Relaxed crystal structures

Tb(SH)3 (P63/m), relaxed in HSE06:
{"group": "P6_3/m", "cell": {"a": 7.868, "c": 4.163}, "sites": [["Tb", "2c", "1/3", "2/3", 0.25], ["H", "6h", 0.2545, 0.1167, 0.25], ["S", "6h", 0.4077, 0.0865, 0.25]]}

TbS2 (P21/c), relaxed in HSE06:
{"group": "P2_1/c", "cell": {"a": 7.888, "b": 3.914, "c": 7.852, "beta": 89.87}, "sites": [["Tb", "4e", 0.2753, 0.2108, 0.3707], ["S", "4e", 0.6315, 0.2382, 0.3744], ["S", "4e", -0.0036, 0.158, 0.1095]]}

TbCuTeS (P21/c), relaxed in HSE06:
{"group": "P2_1/c", "cell": {"a": 6.338, "b": 7.442, "c": 7.383, "beta": 93.68}, "sites": [["Tb", "4e", 0.3582, 0.0246, 0.2255], ["Cu", "4e", 0.0772, 0.6597, 0.037], ["Te", "4e", 0.1247, 0.3929, 0.2792], ["S", "4e", 0.5755, 0.2699, 0.0003]]}

TbCuSeS (P21/c), relaxed in HSE06:
{"group": "P2_1/c", "cell": {"a": 6.389, "b": 7.174, "c": 6.96, "beta": 96.24}, "sites": [["Tb", "4e", 0.3221, 0.0397, 0.2087], ["Cu", "4e", 0.0836, 0.6625, 0.0446], ["Se", "4e", 0.1044, 0.3913, 0.2828], ["S", "4e", 0.5717, 0.2718, -0.0005]]}

Tb2TeS2 (Immm), relaxed in r2SCAN:
{"group": "Immm", "cell": {"a": 4.213, "b": 5.367, "c": 13.54}, "sites": [["Tb", "4i", 0, 0, 0.1661], ["S", "4j", 0.5, 0, 0.2957], ["Te", "2b", 0, 0.5, 0.5]]}

Tb2S3 (Pnma), relaxed in HSE06:
{"group": "Pnma", "cell": {"a": 7.312, "b": 3.898, "c": 15.2}, "sites": [["Tb", "4c", 0.7664, 0.25, 0.5428], ["Tb", "4c", 0.141, 0.25, 0.2046], ["S", "4c", 0.01, 0.25, 0.3921], ["S", "4c", 0.8768, 0.25, 0.9323], ["S", "4c", 0.1504, 0.25, 0.7816]]}

TbBiCu2O2S2 (P4mm), relaxed in HSE06:
{"group": "P4mm", "cell": {"a": 3.836, "c": 8.519}, "sites": [["Tb", "1a", 0, 0, 0.139], ["Bi", "1b", 0.5, 0.5, 0.8554], ["Cu", "2c", 0.5, 0, 0.4866], ["O", "2c", 0.5, 0, -0.003], ["S", "1b", 0.5, 0.5, 0.3079], ["S", "1a", 0, 0, 0.6509]]}

BaTbCuSeS2 (Cmcm), relaxed in r2SCAN:
{"group": "Cmcm", "cell": {"a": 4.062, "b": 13.798, "c": 10.544}, "sites": [["Ba", "4c", 0, 0.7561, 0.25], ["Tb", "4a", 0, 0, 0], ["Cu", "4c", 0, 0.4683, 0.25], ["Se", "4c", 0, 0.0745, 0.25], ["S", "8f", 0, 0.373, 0.0687]]}

BaTbCuTeS2 (Pnma), relaxed in r2SCAN:
{"group": "Pnma", "cell": {"a": 10.445, "b": 4.15, "c": 14.133}, "sites": [["Ba", "4c", 0.2743, 0.25, 0.4824], ["Tb", "4c", -0.0017, 0.25, 0.7555], ["Cu", "4c", 0.2564, 0.75, 0.7206], ["Te", "4c", 0.0629, 0.75, 0.6049], ["S", "4c", 0.2498, 0.25, 0.8112], ["S", "4c", 0.438, 0.75, 0.6217]]}

BaTbCuSeS2 (Pnma), relaxed in HSE06:
{"group": "Pnma", "cell": {"a": 10.332, "b": 4.08, "c": 13.715}, "sites": [["Ba", "4c", 0.2614, 0.25, 0.4911], ["Tb", "4c", 0.0014, 0.25, 0.7505], ["Cu", "4c", 0.2545, 0.75, 0.7204], ["Se", "4c", 0.0647, 0.75, 0.6115], ["S", "4c", 0.2511, 0.25, 0.8158], ["S", "4c", 0.4397, 0.75, 0.6206]]}
